Relaxed point defects in Sr2PdIn3 (Cm)

Each is one defect in a periodic cell, named by the atoms that it adds and removes. Nearby atoms may have rearranged, and its site needn't be the most stable one. Unless it was free, the lattice is the bulk crystal's, which may come from another functional.

One Sr vacancy (In24Pd8Sr15), relaxed in r2SCAN:
47
Lattice="11.3727 0 -0.0342 -5.0998 9.6735 6.0527 22.7453 -19.347 -0.0685" pbc="T T T"
In 7.99 0 -0.002
In 31.679 -16.912 1.228
In 25.952 -14.538 1.22
In 20.342 -12.106 1.223
In 20.342 -7.241 1.223
In 14.63 -9.674 1.313
In 14.58 -4.809 1.254
In 8.934 -2.435 1.297
In 3.002 0 1.289
In 28.972 -14.576 2.373
In 23.379 -12.077 2.434
In 17.6 -4.771 2.407
In 11.923 -2.38 2.4
In 0.551 2.38 2.434
In 17.668 -9.674 2.529
In 12.007 -7.27 2.468
In 6.216 0 2.498
Pd 18.559 -12.166 3.346
Pd 18.559 -7.181 3.346
Pd 24.262 -9.674 3.533
Pd 12.866 -4.825 3.471
Pd 7.148 -2.397 3.531
Pd 7.148 2.397 3.531
Pd 1.493 4.825 3.505
Sr 20.889 -9.674 3.598
Sr 9.56 -4.836 3.642
Sr 15.195 -2.393 3.61
Sr 9.585 0 3.567
Pd 12.858 0 3.6
Sr 3.823 2.393 3.644
Sr 26.697 -12.04 3.671
Sr 15.325 -7.307 3.706
Sr -1.813 4.836 3.676
In 19.684 -7.331 5.837
In 14.174 -4.854 5.919
In 19.921 -2.398 5.919
In 8.312 7.331 5.872
Sr 23.235 -7.324 5.954
Sr 17.593 -4.757 5.951
Sr 11.928 -2.404 5.992
Sr 6.255 0 5.998
In 14.234 0 5.99
In 8.548 2.398 5.953
Sr 11.928 2.404 5.992
Sr 6.22 4.757 5.986
In 2.801 4.854 5.953
Sr 0.49 7.324 6.023

One Pd vacancy (In24Pd7Sr16), relaxed in r2SCAN:
47
Lattice="11.3727 0 -0.0342 -5.0998 9.6735 6.0527 22.7453 -19.347 -0.0685" pbc="T T T"
Sr 28.447 -16.908 -0.084
Sr 17.063 -12.117 0.002
In 19.363 -9.674 0.027
Sr 22.743 -9.674 -0.05
Sr 17.063 -7.23 0.002
Sr 5.702 -2.439 -0.016
In 31.735 -16.922 1.238
In 3.376 0 1.219
In 26.016 -14.502 1.267
In 20.373 -12.101 1.298
In 14.666 -9.674 1.292
In 20.373 -7.246 1.298
In 14.643 -4.845 1.301
In 8.99 -2.425 1.307
In 29.025 -14.52 2.422
In 23.368 -12.109 2.433
In 17.635 -9.674 2.482
In 11.995 -7.238 2.468
In 17.653 -4.827 2.456
In 11.932 -2.509 2.453
In 6.255 0 2.507
In 0.559 2.509 2.488
Pd 18.565 -12.093 3.508
Pd 24.27 -9.674 3.483
Pd 18.565 -7.254 3.508
Pd 12.898 -4.838 3.545
Pd 7.184 -2.414 3.528
Pd 7.184 2.414 3.528
Sr 26.626 -12.092 3.617
Sr 20.956 -9.674 3.615
Sr 15.216 -2.382 3.623
Sr 9.524 0 3.644
Pd 1.525 4.838 3.58
Sr 15.254 -7.255 3.651
Sr 9.57 -4.837 3.664
Sr 3.843 2.382 3.657
Sr -1.803 4.837 3.698
Sr 17.646 -4.802 5.935
In 19.935 -2.407 5.926
Sr 17.645 -9.674 5.974
In 25.597 -9.674 5.955
In 19.916 -7.255 5.964
In 14.256 -4.829 5.975
In 8.562 2.407 5.96
In 2.883 4.829 6.009
Sr 6.273 4.802 5.969
In 8.544 7.255 5.999
